Relaxed surfaces of VGa3O6 (Ia-3)

Miller indices refer to the conventional cell with roughly a = 9.3 Å. A slab's termination, or an adsorbate's site, needn't be the most stable one. Unless it was free, the lattice is the bulk crystal's, which may come from another functional.

A (111) slab with H2O added as an adsorbate (Ga48H2O97V16), relaxed in r2SCAN+U with the first 46 atoms held:
163
Lattice="13.1695 0 0 6.5847 11.4051 0 0 0 24.5812" pbc="T T F"
O 14.934 4.67 6.007
O 4.959 4.895 6.015
O 16.327 7.548 6.032
O 3.521 1.948 6.276
O 13.087 7.386 6.284
O 6.435 7.783 6.292
O 9.974 7.635 6.385
O 8.219 10.336 6.416
O 11.43 10.52 6.406
O 6.349 1.97 6.547
O 11.701 4.914 6.532
O 18.156 10.212 6.551
Ga 3.159 0.133 6.804
V 16.461 5.704 6.809
Ga 8.194 8.369 6.801
Ga 11.686 8.601 6.801
O 8.47 0.685 6.942
O 11.626 1.288 6.935
Ga 4.939 3.176 6.864
O 9.529 3.708 6.906
Ga 13.447 5.535 6.852
Ga 17.829 8.391 6.876
V 6.52 0.049 7.024
Ga 1.993 3.013 7
V 9.943 5.71 7.007
Ga 6.274 5.923 7.01
Ga 14.768 8.172 7.023
V 6.568 11.328 7.015
Ga 7.982 2.692 7.205
Ga 11.511 3.144 7.201
Ga 16.72 11.269 7.212
O 1.48 1.231 7.591
O 8.071 6.375 7.608
O 13.452 9.488 7.634
O 13.443 3.534 7.784
O 6.694 4.174 7.793
O 16.064 9.416 7.797
O 3.408 3.937 7.955
O 14.861 6.481 7.961
O 4.764 6.682 7.959
O 11.244 8.441 8.652
O 8.283 8.744 8.676
O 10.04 11.305 8.664
O 6.425 0.27 8.947
O 10.185 5.672 8.929
O 6.449 11.12 8.941
O 10.127 0.201 9.145
O 8.285 2.55 9.137
O 11.24 2.955 9.135
O 5.129 2.596 9.349
O 18.242 8.854 9.348
O 12.839 5.662 9.37
Ga 1.656 0.761 9.473
Ga 8.392 6.725 9.488
Ga 13.033 9.62 9.502
Ga 8.242 0.717 9.643
Ga 11.736 1.081 9.65
V 9.89 9.483 9.583
V 6.579 3.79 9.684
V 13.163 3.807 9.684
Ga 9.67 3.9 9.657
V 16.483 9.52 9.686
Ga 4.714 0.851 9.838
Ga 6.799 9.362 9.844
Ga 3.594 3.711 9.888
Ga 14.572 6.439 9.89
Ga 11.518 6.878 9.851
Ga 4.864 6.969 9.89
O 15.034 4.501 10.152
O 5.048 5.074 10.159
O 16.122 7.562 10.156
O 13.41 1.858 10.265
O 8.146 4.963 10.282
O 14.683 10.267 10.251
O 2.961 1.783 10.389
O 6.86 7.389 10.381
O 13.169 7.959 10.373
O 9.773 7.651 10.577
O 11.477 10.309 10.564
O 8.416 10.495 10.577
O 11.376 0.919 11.526
O 8.218 1.083 11.5
O 10.009 3.664 11.514
O 6.531 3.469 11.707
O 12.912 4.005 11.705
O 16.789 9.689 11.729
O 5.08 1.141 11.813
O 6.369 9.537 11.808
O 3.615 3.864 11.938
O 14.694 6.348 11.923
O 11.621 6.413 11.855
O 4.708 6.921 11.936
Ga 14.877 4.449 12.197
Ga 8.2 4.508 12.248
Ga 5.161 4.974 12.203
Ga 16.144 7.714 12.199
Ga 15.019 10.585 12.243
Ga 12.982 2.023 12.266
V 3.28 1.894 12.396
Ga 10.092 7.465 12.434
V 6.588 7.593 12.406
V 13.163 7.619 12.405
Ga 11.515 10.687 12.427
V 9.862 1.885 12.504
Ga 8.056 10.318 12.454
Ga 6.725 1.811 12.596
Ga 11.376 4.633 12.618
Ga 18.173 10.646 12.584
O 14.609 8.831 12.705
O 1.52 2.562 12.787
O 6.893 5.741 12.763
O 8.522 8.408 12.921
O 9.674 11.21 12.924
O 11.463 8.853 12.952
O 0.2 0.259 13.143
O 9.559 5.663 13.147
O 13.294 11.132 13.162
O 9.61 0.205 13.447
O 11.513 2.655 13.42
O 8.405 2.905 13.411
O 14.977 4.745 14.123
O 4.858 4.923 14.133
O 16.324 7.494 14.135
O 3.631 1.982 14.313
O 13.068 7.228 14.297
O 6.291 7.958 14.278
O 6.231 1.922 14.466
O 11.674 5.025 14.505
O 18.236 10.257 14.471
Ga 3.026 0.109 14.855
Ga 8.245 8.244 14.852
Ga 11.771 8.701 14.881
V 0.023 0.004 15.129
Ga 4.941 3.234 15.08
Ga 13.473 5.477 15.09
V 9.798 5.689 15.062
Ga 17.744 8.428 15.074
O 8.218 10.09 15.055
V 13.173 11.364 15.075
Ga 1.9 2.993 15.158
Ga 6.285 5.858 15.227
O 10.223 7.666 15.162
Ga 14.8 8.238 15.235
O 11.271 10.711 15.196
Ga 8.015 2.812 15.286
Ga 11.524 3.043 15.278
V 16.442 5.71 15.278
Ga 16.523 11.339 15.297
O 1.542 1.148 15.518
O 8.016 6.5 15.532
O 13.388 9.428 15.559
O 8.243 0.899 15.717
O 9.714 3.794 15.663
O 11.369 1.164 15.758
O 13.315 3.607 15.791
O 6.625 4.024 15.821
O 16.223 9.497 15.793
O 3.384 3.855 16.056
O 14.788 6.517 16.087
O 4.812 6.757 16.055
O 19.347 10.943 17.124
H 12.129 0.292 17.19
H 6.882 11.059 17.769

A (111) slab with H2O added as an adsorbate (Ga48H2O97V16), relaxed in r2SCAN+U with the first 46 atoms held:
163
Lattice="13.1695 0 0 6.5847 11.4051 0 0 0 24.5812" pbc="T T F"
O 14.934 4.67 6.007
O 4.959 4.895 6.015
O 16.327 7.548 6.032
O 3.521 1.948 6.276
O 13.087 7.386 6.284
O 6.435 7.783 6.292
O 9.974 7.635 6.385
O 8.219 10.336 6.416
O 11.43 10.52 6.406
O 6.349 1.97 6.547
O 11.701 4.914 6.532
O 18.156 10.212 6.551
Ga 3.159 0.133 6.804
V 16.461 5.704 6.809
Ga 8.194 8.369 6.801
Ga 11.686 8.601 6.801
O 8.47 0.685 6.942
O 11.626 1.288 6.935
Ga 4.939 3.176 6.864
O 9.529 3.708 6.906
Ga 13.447 5.535 6.852
Ga 17.829 8.391 6.876
V 6.52 0.049 7.024
Ga 1.993 3.013 7
V 9.943 5.71 7.007
Ga 6.274 5.923 7.01
Ga 14.768 8.172 7.023
V 6.568 11.328 7.015
Ga 7.982 2.692 7.205
Ga 11.511 3.144 7.201
Ga 16.72 11.269 7.212
O 1.48 1.231 7.591
O 8.071 6.375 7.608
O 13.452 9.488 7.634
O 13.443 3.534 7.784
O 6.694 4.174 7.793
O 16.064 9.416 7.797
O 3.408 3.937 7.955
O 14.861 6.481 7.961
O 4.764 6.682 7.959
O 11.244 8.441 8.652
O 8.283 8.744 8.676
O 10.04 11.305 8.664
O 6.425 0.27 8.947
O 10.185 5.672 8.929
O 6.449 11.12 8.941
O 10.125 0.2 9.146
O 8.287 2.548 9.138
O 11.241 2.958 9.133
O 18.236 8.851 9.34
O 5.134 2.591 9.362
O 12.84 5.668 9.368
Ga 1.665 0.767 9.469
Ga 8.391 6.723 9.486
Ga 13.028 9.63 9.505
Ga 11.737 1.084 9.64
V 9.894 9.487 9.583
Ga 8.241 0.718 9.651
V 6.583 3.784 9.688
V 13.166 3.813 9.679
Ga 9.671 3.901 9.656
V 16.478 9.519 9.686
Ga 6.793 9.359 9.825
Ga 4.714 0.846 9.856
Ga 3.599 3.71 9.89
Ga 14.574 6.437 9.889
Ga 11.517 6.88 9.853
Ga 4.866 6.965 9.888
O 15.039 4.5 10.153
O 5.056 5.07 10.159
O 16.122 7.556 10.156
O 13.416 1.863 10.255
O 8.146 4.96 10.28
O 14.678 10.271 10.261
O 2.971 1.779 10.397
O 6.859 7.39 10.374
O 13.171 7.967 10.375
O 9.764 7.653 10.581
O 11.468 10.322 10.58
O 8.417 10.501 10.56
O 11.379 0.936 11.515
O 8.215 1.09 11.51
O 10.012 3.674 11.514
O 6.54 3.458 11.727
O 12.913 4.011 11.696
O 16.781 9.677 11.715
O 5.082 1.141 11.845
O 11.622 6.417 11.849
O 6.368 9.541 11.791
O 3.621 3.872 11.941
O 14.691 6.348 11.925
O 4.717 6.918 11.932
Ga 12.979 2.05 12.243
Ga 8.208 4.504 12.248
Ga 14.888 4.452 12.2
Ga 5.176 4.969 12.204
Ga 16.15 7.714 12.192
Ga 14.992 10.589 12.261
V 3.281 1.906 12.411
Ga 10.083 7.472 12.436
V 6.593 7.597 12.399
V 13.161 7.626 12.397
Ga 8.045 10.321 12.41
V 9.866 1.89 12.503
Ga 11.51 10.692 12.471
Ga 6.734 1.792 12.622
Ga 11.383 4.644 12.616
Ga 18.148 10.641 12.565
O 6.909 5.748 12.749
O 14.618 8.826 12.721
O 1.519 2.566 12.778
O 8.521 8.444 12.947
O 11.452 8.837 12.925
O 9.621 11.223 12.937
O 0.159 0.266 13.125
O 9.567 5.675 13.153
O 13.287 11.102 13.188
O 9.633 0.2 13.425
O 11.519 2.677 13.424
O 8.428 2.916 13.422
O 15.002 4.75 14.13
O 4.894 4.912 14.139
O 16.336 7.481 14.122
O 3.695 1.993 14.304
O 13.089 7.279 14.315
O 6.295 7.935 14.274
O 18.223 10.221 14.44
O 6.295 1.877 14.522
O 11.714 5.06 14.487
Ga 3.001 0.132 14.868
Ga 8.216 8.268 14.873
Ga 11.747 8.731 14.855
V 13.188 0.076 15.046
Ga 4.99 3.225 15.097
Ga 13.499 5.508 15.09
V 9.829 5.708 15.065
Ga 17.744 8.419 15.055
O 11.199 10.645 15.107
Ga 1.935 3.021 15.205
Ga 6.311 5.856 15.217
O 10.219 7.679 15.169
Ga 14.799 8.254 15.2
O 8.1 10.117 15.174
V 13.152 11.385 15.167
Ga 8.121 2.818 15.304
Ga 11.605 3.054 15.282
V 3.301 5.716 15.278
Ga 16.612 11.326 15.273
O 1.596 1.201 15.541
O 8.035 6.507 15.536
O 13.385 9.488 15.542
O 11.591 1.088 15.667
O 9.809 3.8 15.685
O 8.468 0.971 15.773
O 13.348 3.651 15.815
O 6.688 4.016 15.803
O 16.223 9.488 15.788
O 3.43 3.867 16.07
O 14.807 6.542 16.084
O 4.83 6.754 16.052
O 6.34 0.542 17.18
H 7.277 0.688 17.406
H 12.538 11.317 17.795

A (111) slab with H2O added as an adsorbate (Ga48H2O97V16), relaxed in r2SCAN+U with the first 46 atoms held:
163
Lattice="13.1695 0 0 6.5847 11.4051 0 0 0 24.5812" pbc="T T F"
O 14.934 4.67 6.007
O 4.959 4.895 6.015
O 16.327 7.548 6.032
O 3.521 1.948 6.276
O 13.087 7.386 6.284
O 6.435 7.783 6.292
O 9.974 7.635 6.385
O 8.219 10.336 6.416
O 11.43 10.52 6.406
O 6.349 1.97 6.547
O 11.701 4.914 6.532
O 18.156 10.212 6.551
Ga 3.159 0.133 6.804
V 16.461 5.704 6.809
Ga 8.194 8.369 6.801
Ga 11.686 8.601 6.801
O 8.47 0.685 6.942
O 11.626 1.288 6.935
Ga 4.939 3.176 6.864
O 9.529 3.708 6.906
Ga 13.447 5.535 6.852
Ga 17.829 8.391 6.876
V 6.52 0.049 7.024
Ga 1.993 3.013 7
V 9.943 5.71 7.007
Ga 6.274 5.923 7.01
Ga 14.768 8.172 7.023
V 6.568 11.328 7.015
Ga 7.982 2.692 7.205
Ga 11.511 3.144 7.201
Ga 16.72 11.269 7.212
O 1.48 1.231 7.591
O 8.071 6.375 7.608
O 13.452 9.488 7.634
O 13.443 3.534 7.784
O 6.694 4.174 7.793
O 16.064 9.416 7.797
O 3.408 3.937 7.955
O 14.861 6.481 7.961
O 4.764 6.682 7.959
O 11.244 8.441 8.652
O 8.283 8.744 8.676
O 10.04 11.305 8.664
O 6.425 0.27 8.947
O 10.185 5.672 8.929
O 6.449 11.12 8.941
O 10.125 0.2 9.146
O 8.287 2.548 9.138
O 11.241 2.958 9.133
O 18.236 8.851 9.34
O 5.134 2.59 9.363
O 12.84 5.668 9.366
Ga 1.665 0.767 9.469
Ga 8.391 6.723 9.486
Ga 13.028 9.631 9.506
Ga 11.737 1.084 9.64
V 9.894 9.487 9.583
Ga 8.241 0.718 9.651
V 6.583 3.785 9.688
V 13.166 3.812 9.679
Ga 9.671 3.901 9.657
V 16.478 9.519 9.686
Ga 6.794 9.359 9.824
Ga 4.714 0.846 9.858
Ga 3.599 3.709 9.891
Ga 14.574 6.437 9.889
Ga 11.517 6.88 9.852
Ga 4.866 6.965 9.889
O 15.039 4.5 10.152
O 5.056 5.07 10.159
O 16.123 7.557 10.155
O 13.415 1.863 10.254
O 8.145 4.96 10.28
O 14.679 10.272 10.259
O 2.971 1.779 10.396
O 6.859 7.389 10.374
O 13.172 7.967 10.373
O 9.763 7.653 10.58
O 11.467 10.323 10.58
O 8.416 10.5 10.559
O 11.378 0.937 11.516
O 8.215 1.091 11.51
O 10.01 3.674 11.514
O 6.541 3.458 11.727
O 12.913 4.011 11.695
O 16.781 9.681 11.715
O 5.083 1.142 11.847
O 11.622 6.416 11.846
O 6.368 9.542 11.79
O 3.622 3.873 11.941
O 14.691 6.347 11.924
O 4.716 6.919 11.932
Ga 12.979 2.051 12.243
Ga 8.209 4.505 12.249
Ga 14.889 4.452 12.201
Ga 5.176 4.97 12.205
Ga 16.149 7.713 12.192
Ga 14.993 10.589 12.261
V 3.282 1.907 12.412
Ga 10.083 7.471 12.433
V 6.593 7.597 12.399
V 13.16 7.625 12.394
Ga 8.045 10.322 12.409
V 9.866 1.89 12.504
Ga 11.506 10.691 12.475
Ga 6.735 1.794 12.623
Ga 11.383 4.644 12.616
Ga 18.151 10.641 12.564
O 6.909 5.749 12.748
O 14.617 8.826 12.716
O 1.52 2.567 12.775
O 8.522 8.444 12.946
O 11.452 8.832 12.92
O 9.617 11.227 12.933
O 0.158 0.267 13.124
O 9.567 5.675 13.153
O 13.287 11.098 13.183
O 9.627 0.203 13.431
O 11.519 2.679 13.423
O 8.427 2.916 13.424
O 15.004 4.751 14.13
O 4.896 4.911 14.139
O 16.335 7.483 14.122
O 3.699 1.993 14.303
O 13.092 7.28 14.312
O 6.295 7.94 14.272
O 18.222 10.224 14.439
O 6.299 1.873 14.526
O 11.717 5.062 14.486
Ga 3.002 0.134 14.866
Ga 8.218 8.269 14.873
Ga 11.749 8.727 14.851
V 13.19 0.077 15.045
Ga 4.993 3.225 15.1
Ga 13.502 5.51 15.09
V 9.832 5.711 15.064
Ga 17.745 8.42 15.055
O 11.201 10.642 15.077
Ga 1.937 3.023 15.208
Ga 6.313 5.856 15.216
O 10.219 7.681 15.169
Ga 14.801 8.254 15.204
O 8.103 10.119 15.171
V 13.143 11.378 15.157
Ga 8.126 2.826 15.306
Ga 11.608 3.057 15.282
V 3.303 5.716 15.278
Ga 16.619 11.327 15.274
O 1.598 1.202 15.538
O 8.035 6.508 15.533
O 13.383 9.485 15.545
O 11.596 1.091 15.665
O 9.811 3.804 15.683
O 8.484 0.98 15.786
O 13.351 3.653 15.815
O 6.691 4.017 15.801
O 16.225 9.49 15.789
O 4.832 6.754 16.049
O 3.433 3.869 16.069
O 14.808 6.542 16.085
O 6.421 0.545 17.174
H 7.395 0.719 17.197
H 12.792 11.261 17.811

A (111) slab with H2O added as an adsorbate (Ga48H2O97V16), relaxed in r2SCAN+U with the first 46 atoms held:
163
Lattice="13.1695 0 0 6.5847 11.4051 0 0 0 24.5812" pbc="T T F"
O 14.934 4.67 6.007
O 4.959 4.895 6.015
O 16.327 7.548 6.032
O 3.521 1.948 6.276
O 13.087 7.386 6.284
O 6.435 7.783 6.292
O 9.974 7.635 6.385
O 8.219 10.336 6.416
O 11.43 10.52 6.406
O 6.349 1.97 6.547
O 11.701 4.914 6.532
O 18.156 10.212 6.551
Ga 3.159 0.133 6.804
V 16.461 5.704 6.809
Ga 8.194 8.369 6.801
Ga 11.686 8.601 6.801
O 8.47 0.685 6.942
O 11.626 1.288 6.935
Ga 4.939 3.176 6.864
O 9.529 3.708 6.906
Ga 13.447 5.535 6.852
Ga 17.829 8.391 6.876
V 6.52 0.049 7.024
Ga 1.993 3.013 7
V 9.943 5.71 7.007
Ga 6.274 5.923 7.01
Ga 14.768 8.172 7.023
V 6.568 11.328 7.015
Ga 7.982 2.692 7.205
Ga 11.511 3.144 7.201
Ga 16.72 11.269 7.212
O 1.48 1.231 7.591
O 8.071 6.375 7.608
O 13.452 9.488 7.634
O 13.443 3.534 7.784
O 6.694 4.174 7.793
O 16.064 9.416 7.797
O 3.408 3.937 7.955
O 14.861 6.481 7.961
O 4.764 6.682 7.959
O 11.244 8.441 8.652
O 8.283 8.744 8.676
O 10.04 11.305 8.664
O 6.425 0.27 8.947
O 10.185 5.672 8.929
O 6.449 11.12 8.941
O 10.128 0.198 9.144
O 8.288 2.55 9.139
O 11.239 2.957 9.133
O 18.24 8.847 9.336
O 5.135 2.597 9.353
O 12.833 5.667 9.38
Ga 1.664 0.77 9.468
Ga 8.404 6.722 9.492
Ga 13.029 9.62 9.502
Ga 8.244 0.716 9.642
Ga 11.738 1.084 9.639
V 9.895 9.483 9.583
V 6.585 3.79 9.688
V 13.159 3.813 9.683
Ga 9.673 3.901 9.664
V 16.481 9.514 9.681
Ga 4.715 0.853 9.838
Ga 6.794 9.359 9.825
Ga 3.594 3.708 9.889
Ga 14.571 6.433 9.891
Ga 11.513 6.882 9.874
Ga 4.864 6.964 9.887
O 15.031 4.497 10.151
O 5.052 5.071 10.158
O 16.121 7.553 10.155
O 14.68 10.265 10.25
O 13.414 1.866 10.251
O 8.152 4.962 10.291
O 2.972 1.782 10.388
O 6.864 7.382 10.375
O 13.166 7.962 10.382
O 9.781 7.653 10.6
O 11.473 10.321 10.561
O 8.423 10.51 10.562
O 11.388 0.934 11.515
O 8.233 1.081 11.5
O 10.024 3.67 11.521
O 6.538 3.47 11.715
O 12.901 4.01 11.714
O 16.785 9.678 11.705
O 5.085 1.141 11.824
O 6.367 9.54 11.783
O 3.615 3.867 11.936
O 14.697 6.338 11.927
O 11.624 6.413 11.884
O 4.719 6.921 11.931
Ga 12.973 2.047 12.244
Ga 14.877 4.442 12.203
Ga 5.17 4.967 12.198
Ga 16.148 7.7 12.196
Ga 15.024 10.578 12.238
Ga 8.223 4.524 12.266
V 3.283 1.901 12.406
V 6.6 7.598 12.388
V 13.171 7.618 12.409
Ga 8.053 10.328 12.408
Ga 11.515 10.701 12.429
V 9.873 1.887 12.503
Ga 10.09 7.473 12.487
Ga 6.74 1.81 12.6
Ga 11.363 4.643 12.643
Ga 18.152 10.634 12.567
O 14.625 8.824 12.716
O 1.519 2.549 12.758
O 6.899 5.744 12.769
O 8.507 8.465 12.911
O 11.501 8.875 12.925
O 9.647 11.209 12.956
O 0.162 0.254 13.131
O 9.542 5.696 13.171
O 13.315 11.135 13.159
O 9.657 0.186 13.43
O 11.521 2.662 13.436
O 8.426 2.905 13.403
O 14.973 4.722 14.138
O 4.874 4.91 14.125
O 16.332 7.456 14.127
O 3.687 1.995 14.295
O 13.07 7.219 14.304
O 6.33 7.887 14.29
O 18.237 10.167 14.426
O 6.283 1.907 14.488
O 11.643 5.033 14.547
Ga 8.258 8.276 14.841
Ga 3.039 0.149 14.884
Ga 11.783 8.736 14.857
V 0.025 0.037 15.049
O 10.198 7.77 15.029
Ga 4.986 3.233 15.08
Ga 13.469 5.474 15.11
V 9.856 5.721 15.149
Ga 17.759 8.38 15.057
V 13.209 11.349 15.074
Ga 1.919 3.005 15.206
Ga 6.328 5.858 15.169
Ga 14.807 8.213 15.24
O 8.121 10.116 15.176
O 11.281 10.724 15.186
Ga 8.064 2.75 15.278
Ga 11.563 2.958 15.304
V 3.293 5.691 15.279
Ga 16.589 11.251 15.277
O 1.596 1.185 15.539
O 8.091 6.485 15.518
O 13.403 9.417 15.559
O 8.304 0.821 15.692
O 11.558 1.004 15.683
O 9.768 3.566 15.747
O 13.31 3.605 15.802
O 6.686 4.027 15.789
O 16.245 9.439 15.807
O 4.845 6.726 16.047
O 3.422 3.853 16.065
O 14.799 6.497 16.093
H 10.055 4.652 17.223
O 10.376 5.584 17.182
H 9.865 6.119 17.798

A (111) slab with NH3 added as an adsorbate (Ga48H3NO96V16), relaxed in r2SCAN+U with the first 46 atoms held:
164
Lattice="13.1695 0 0 6.5847 11.4051 0 0 0 24.5812" pbc="T T F"
O 14.934 4.67 6.007
O 4.959 4.895 6.015
O 16.327 7.548 6.032
O 3.521 1.948 6.276
O 13.087 7.386 6.284
O 6.435 7.783 6.292
O 9.974 7.635 6.385
O 8.219 10.336 6.416
O 11.43 10.52 6.406
O 6.349 1.97 6.547
O 11.701 4.914 6.532
O 18.156 10.212 6.551
Ga 3.159 0.133 6.804
V 16.461 5.704 6.809
Ga 8.194 8.369 6.801
Ga 11.686 8.601 6.801
O 8.47 0.685 6.942
O 11.626 1.288 6.935
Ga 4.939 3.176 6.864
O 9.529 3.708 6.906
Ga 13.447 5.535 6.852
Ga 17.829 8.391 6.876
V 6.52 0.049 7.024
Ga 1.993 3.013 7
V 9.943 5.71 7.007
Ga 6.274 5.923 7.01
Ga 14.768 8.172 7.023
V 6.568 11.328 7.015
Ga 7.982 2.692 7.205
Ga 11.511 3.144 7.201
Ga 16.72 11.269 7.212
O 1.48 1.231 7.591
O 8.071 6.375 7.608
O 13.452 9.488 7.634
O 13.443 3.534 7.784
O 6.694 4.174 7.793
O 16.064 9.416 7.797
O 3.408 3.937 7.955
O 14.861 6.481 7.961
O 4.764 6.682 7.959
O 11.244 8.441 8.652
O 8.283 8.744 8.676
O 10.04 11.305 8.664
O 6.425 0.27 8.947
O 10.185 5.672 8.929
O 6.449 11.12 8.941
O 10.13 0.198 9.145
O 8.286 2.55 9.138
O 11.238 2.957 9.13
O 18.245 8.846 9.337
O 5.134 2.597 9.355
O 12.832 5.67 9.378
Ga 1.661 0.77 9.468
Ga 8.405 6.721 9.492
Ga 13.03 9.623 9.501
Ga 8.245 0.716 9.64
Ga 11.738 1.086 9.639
V 9.896 9.483 9.584
V 6.583 3.792 9.689
V 13.155 3.814 9.683
Ga 9.67 3.899 9.663
V 16.484 9.515 9.681
Ga 4.715 0.852 9.839
Ga 6.797 9.359 9.827
Ga 3.591 3.708 9.887
Ga 14.571 6.434 9.889
Ga 11.513 6.883 9.872
Ga 4.865 6.965 9.888
O 15.028 4.498 10.15
O 5.049 5.073 10.159
O 16.124 7.553 10.155
O 14.683 10.265 10.247
O 13.413 1.868 10.25
O 8.151 4.963 10.296
O 2.969 1.781 10.387
O 6.866 7.379 10.382
O 13.17 7.965 10.377
O 9.78 7.651 10.6
O 11.473 10.321 10.563
O 8.421 10.508 10.564
O 11.39 0.936 11.518
O 8.231 1.08 11.497
O 10.026 3.654 11.511
O 6.529 3.475 11.715
O 12.893 4.014 11.716
O 16.79 9.678 11.703
O 5.081 1.142 11.826
O 6.371 9.538 11.79
O 3.608 3.865 11.932
O 14.696 6.341 11.925
O 11.63 6.418 11.883
O 4.721 6.92 11.935
Ga 12.966 2.054 12.245
Ga 14.871 4.442 12.197
Ga 5.165 4.963 12.197
Ga 16.148 7.701 12.195
Ga 15.025 10.582 12.235
Ga 8.223 4.527 12.271
V 3.278 1.903 12.403
V 6.602 7.597 12.393
V 13.172 7.627 12.4
Ga 8.054 10.324 12.412
Ga 11.514 10.7 12.431
V 9.87 1.891 12.499
Ga 10.088 7.451 12.487
Ga 6.738 1.814 12.601
Ga 18.152 10.635 12.569
Ga 11.345 4.648 12.652
O 14.629 8.829 12.711
O 1.513 2.551 12.761
O 6.894 5.74 12.798
O 8.515 8.454 12.92
O 11.494 8.874 12.929
O 9.644 11.21 12.956
O 0.159 0.255 13.136
O 9.556 5.663 13.164
O 13.314 11.134 13.158
O 9.659 0.184 13.427
O 11.514 2.677 13.44
O 8.41 2.894 13.39
O 14.976 4.721 14.135
O 4.86 4.901 14.12
O 16.326 7.453 14.127
O 3.675 1.999 14.296
O 13.1 7.243 14.301
O 6.334 7.894 14.292
O 18.235 10.166 14.43
O 6.274 1.902 14.49
O 11.654 5.083 14.554
Ga 8.275 8.27 14.848
Ga 3.036 0.154 14.883
Ga 11.779 8.749 14.856
V 0.024 0.033 15.05
Ga 4.984 3.231 15.081
Ga 13.477 5.482 15.085
Ga 6.336 5.857 15.129
O 10.212 7.769 15.071
Ga 17.756 8.377 15.054
V 13.212 11.353 15.075
Ga 1.917 3.003 15.2
V 9.87 5.69 15.216
Ga 14.796 8.209 15.227
O 8.123 10.113 15.179
O 11.277 10.731 15.186
Ga 8.072 2.761 15.271
Ga 11.55 2.949 15.31
V 3.296 5.689 15.281
Ga 16.584 11.248 15.274
O 1.591 1.185 15.545
O 8.097 6.477 15.509
O 13.399 9.427 15.569
O 8.308 0.832 15.693
O 11.553 1.003 15.686
O 9.771 3.588 15.702
O 13.297 3.61 15.801
O 6.689 4.029 15.776
O 16.238 9.437 15.803
O 4.848 6.718 16.033
O 3.418 3.85 16.07
O 14.79 6.495 16.102
N 10.351 5.856 17.318
H 11.322 5.748 17.595
H 10.024 6.75 17.67
H 9.828 5.116 17.776
